Relaxed point defects in KGePO5 (Pna21)

Each is one defect in a periodic cell, named by the atoms that it adds and removes. Nearby atoms may have rearranged, and its site needn't be the most stable one. Unless it was free, the lattice is the bulk crystal's, which may come from another functional.

F in place of one O atom (FGe16K16O79P16, charge -1), loosely relaxed in r2SCAN:
128
Lattice="0 6.3045 -10.0687 0 -6.3045 -10.0687 -12.6188 0 0" pbc="T T T"
Ge -7.897 0.081 -19.49
P -2.429 0.081 -19.417
O -3.533 0.531 -18.442
O -9.206 0.309 -18.27
O -6.49 0.3 -18.222
K -11.104 -1.42 -17.729
O -11.465 1.169 -17.248
Ge -9.494 1.559 -16.963
P -6.342 1.085 -16.907
O -1.318 1.087 -16.89
Ge -3.193 1.605 -16.942
O -7.582 1.928 -16.638
O -6.12 0.052 -15.781
O -3.494 0.168 -15.82
O -9.507 0.121 -15.727
K -1.362 -1.406 -15.54
O -3.062 2.788 -15.486
K -7.684 -1.979 -15.073
O -4.87 -2.048 -14.776
O -11.283 -1.339 -14.756
P -10.437 -0.069 -14.506
Ge -4.683 -0.062 -14.457
Ge -11.173 3.068 -14.474
P -4.004 -3.253 -14.367
P -4.073 3.05 -14.352
Ge -10.93 -3.198 -14.303
O -11.433 1.047 -14.303
O -4.99 1.844 -14.114
K -1.368 1.257 -13.486
O -9.456 -0.161 -13.318
O -3.088 -2.936 -13.183
O -9.593 -2.712 -13.178
O -6.101 -0.283 -13.199
O -3.413 -0.301 -13.202
O -3.158 3.273 -13.142
O -12.29 -3.038 -13.002
F -9.545 3.17 -12.769
K -7.924 -4.622 -12.656
K -7.571 1.744 -12.6
O -1.181 -1.211 -12.208
O -12.452 2.753 -12.183
O -1.154 4.936 -12.056
O -7.483 -1.942 -12.027
O -7.501 4.353 -12.013
P -12.567 -2.057 -11.863
Ge -3.1 -1.529 -11.897
Ge -9.465 -1.45 -11.904
P -6.252 -1.054 -11.869
Ge -3.098 4.646 -11.847
Ge -9.469 4.752 -11.811
O -11.344 5.03 -11.696
O -5.014 -1.902 -11.597
O -11.374 -1.12 -11.64
O -5.053 4.325 -11.584
P -12.574 4.084 -11.533
O -9.079 -0.085 -10.771
O -0.208 -2.959 -10.655
O -3.028 -0.104 -10.654
O -6.452 -0.043 -10.719
O -9.56 -2.779 -10.563
O -2.846 -2.829 -10.647
O -2.757 3.392 -10.582
O -9.565 3.572 -10.389
K -11.279 1.295 -10.215
K -11.273 -5.063 -10.118
K -4.991 -4.231 -10.134
K -4.863 1.96 -10.011
O -0.07 3.813 -9.998
O -7.702 -4.266 -9.754
O -1.472 -5.077 -9.689
O -7.655 2.045 -9.707
O -1.29 1.332 -9.507
P -8.596 -3.063 -9.403
Ge -7.919 0.057 -9.383
P -2.183 0.09 -9.381
Ge -1.63 -3.043 -9.343
P -8.513 3.254 -9.319
O -7.693 -1.858 -9.085
O -1.307 -1.131 -9.066
Ge -1.656 3.282 -9.135
O -7.61 4.468 -9.064
O -1.737 5.187 -8.716
O -3.254 0.271 -8.285
O -9.532 -3.373 -8.236
O -0.178 -3.373 -8.232
O -6.517 0.235 -8.103
O -9.205 0.321 -8.131
O -9.41 2.969 -8.124
O -2.849 -3.277 -8.002
O -3 2.856 -8.008
O -0.446 3.188 -7.596
K -4.897 4.562 -7.582
K -4.857 -1.716 -7.533
K -11.21 -1.354 -7.46
O -11.433 1.31 -7.215
O -5.139 -4.276 -6.965
P -0.104 -4.28 -6.983
O -5.102 1.929 -6.978
P -6.345 1.054 -6.799
Ge -3.155 1.476 -6.826
Ge -9.463 1.607 -6.845
P -0.077 2.004 -6.685
O -1.26 1.023 -6.632
O -7.546 1.963 -6.553
O -0.056 -3.349 -5.793
O -9.836 -3.46 -5.699
O -3.548 0.081 -5.72
O -9.853 2.948 -5.685
O -6.16 0.063 -5.636
O -9.392 0.3 -5.519
O -3.006 2.718 -5.418
O -12.473 2.582 -5.282
K -7.722 -2.012 -5.099
K -1.442 -1.273 -4.978
O -11.588 -0.634 -4.801
O -4.943 -2.041 -4.628
Ge -4.682 -0.066 -4.314
P -10.364 0.061 -4.329
O -4.908 1.85 -3.984
O -10.709 1.349 -3.57
O -9.394 -0.715 -3.388
O -3.361 -0.393 -3.105
O -6.086 -0.24 -3.059
K -1.402 1.311 -2.506
P -6.257 -1.075 -1.771
O -9.081 -0.087 -0.751
O -3.221 -0.242 -0.553
O -6.449 -0.062 -0.626

F in place of one O atom (FGe16K16O79P16, atomic moments summing to 0.9 μB), loosely relaxed in r2SCAN:
128
Lattice="0 6.3045 -10.0687 0 -6.3045 -10.0687 -12.6188 0 0" pbc="T T T"
Ge -7.882 0.028 -19.408
P -2.33 -0.008 -19.449
O -3.343 0.309 -18.341
O -9.192 0.259 -18.181
O -6.498 0.181 -18.139
K -11.141 -1.414 -17.555
O -11.445 1.192 -17.171
P -6.337 1.069 -16.886
Ge -9.459 1.572 -16.945
Ge -3.17 1.557 -16.941
O -1.285 1.109 -16.798
O -7.558 1.963 -16.682
O -3.511 0.186 -15.775
O -6.148 0.126 -15.687
O -9.464 0.222 -15.63
K -7.693 -1.968 -15.061
K -1.361 -1.191 -15.067
O -11.241 -1.29 -14.752
O -4.946 -1.975 -14.714
Ge -11.162 3.036 -14.527
Ge -10.988 -3.186 -14.379
P -4.048 -3.182 -14.413
P -10.405 -0.043 -14.442
Ge -4.686 0.007 -14.402
P -4.031 3.124 -14.41
O -11.391 1.081 -14.154
O -4.916 1.916 -14.087
O -3.074 -2.9 -13.266
O -9.421 -0.244 -13.277
O -3.057 3.411 -13.261
O -9.686 -2.853 -13.157
O -3.397 -0.291 -13.168
O -12.382 -2.991 -13.1
O -6.079 -0.167 -13.116
O -12.477 3.259 -12.961
F -9.598 3.437 -12.989
K -7.795 -4.548 -12.544
K -1.521 1.375 -12.469
K -7.753 1.749 -12.509
O -7.504 -1.923 -12.104
O -1.199 -1.223 -12.12
O -7.514 4.393 -12.045
P -12.583 -2.095 -11.87
Ge -3.156 -1.591 -11.902
Ge -9.47 -1.543 -11.9
P -6.268 -1.051 -11.867
Ge -3.144 4.701 -11.885
P -12.584 4.222 -11.79
Ge -9.434 4.855 -11.787
O -11.333 5.123 -11.653
O -5.056 -1.958 -11.642
O -11.372 -1.184 -11.637
O -5.058 4.317 -11.647
O -0.185 -3.03 -10.674
O -2.827 -2.941 -10.726
O -9.115 -0.183 -10.733
O -6.475 -0.11 -10.665
O -2.778 3.338 -10.726
O -9.489 -2.896 -10.595
O -3.174 -0.234 -10.597
O -0.115 3.384 -10.503
O -9.528 3.485 -10.533
K -11.275 -5.096 -10.014
K -4.941 -4.301 -10.017
K -11.254 1.195 -10.017
K -4.93 1.975 -10.004
O -1.432 -5.116 -9.707
O -7.646 -4.322 -9.66
O -1.356 1.204 -9.652
O -7.693 1.985 -9.69
P -8.572 -3.128 -9.386
Ge -1.639 -3.133 -9.378
Ge -7.937 -0.009 -9.361
P -2.257 -0.009 -9.382
P -8.57 3.196 -9.357
Ge -1.626 3.19 -9.323
O -7.704 -1.91 -9.054
O -1.381 -1.226 -9.067
O -7.684 4.407 -9.055
O -1.466 5.097 -8.994
O -9.564 -3.431 -8.262
O -0.212 -3.376 -8.174
O -3.254 0.254 -8.246
O -9.544 2.901 -8.217
O -2.904 -3.404 -8.104
O -6.542 0.178 -8.083
O -9.227 0.285 -8.117
O -2.936 2.858 -8.115
O -0.269 3.011 -7.997
K -4.832 -1.746 -7.471
K -11.168 -1.408 -7.474
K -4.826 4.542 -7.458
O -11.435 1.211 -7.079
O -5.12 1.93 -7.058
O -5.113 -4.343 -7.037
P -0.086 -4.265 -6.924
Ge -3.16 1.538 -6.86
P -6.357 1.057 -6.826
Ge -9.471 1.589 -6.85
P -0.059 2.067 -6.8
O -1.268 1.141 -6.618
O -7.568 1.968 -6.609
O -9.809 -3.392 -5.724
O -12.6 -3.304 -5.73
O -3.521 0.178 -5.698
O -9.822 2.94 -5.692
O -6.161 0.116 -5.625
O -12.483 2.942 -5.558
O -3.089 -3.434 -5.529
O -9.42 0.261 -5.523
O -3.111 2.875 -5.538
K -7.697 -1.97 -5.018
K -1.396 -1.186 -4.949
O -11.341 -1.1 -4.662
O -4.933 -1.975 -4.644
P -10.37 0.014 -4.335
Ge -4.691 0 -4.325
O -4.929 1.91 -4.022
O -11.157 1.257 -3.915
O -9.355 -0.365 -3.227
O -3.398 -0.292 -3.084
O -6.086 -0.183 -3.04
K -1.482 1.402 -2.453
O -1.182 -1.17 -1.951
P -6.253 -1.054 -1.779
O -9.08 -0.075 -0.638
O -6.436 -0.11 -0.579
O -3.257 -0.278 -0.508
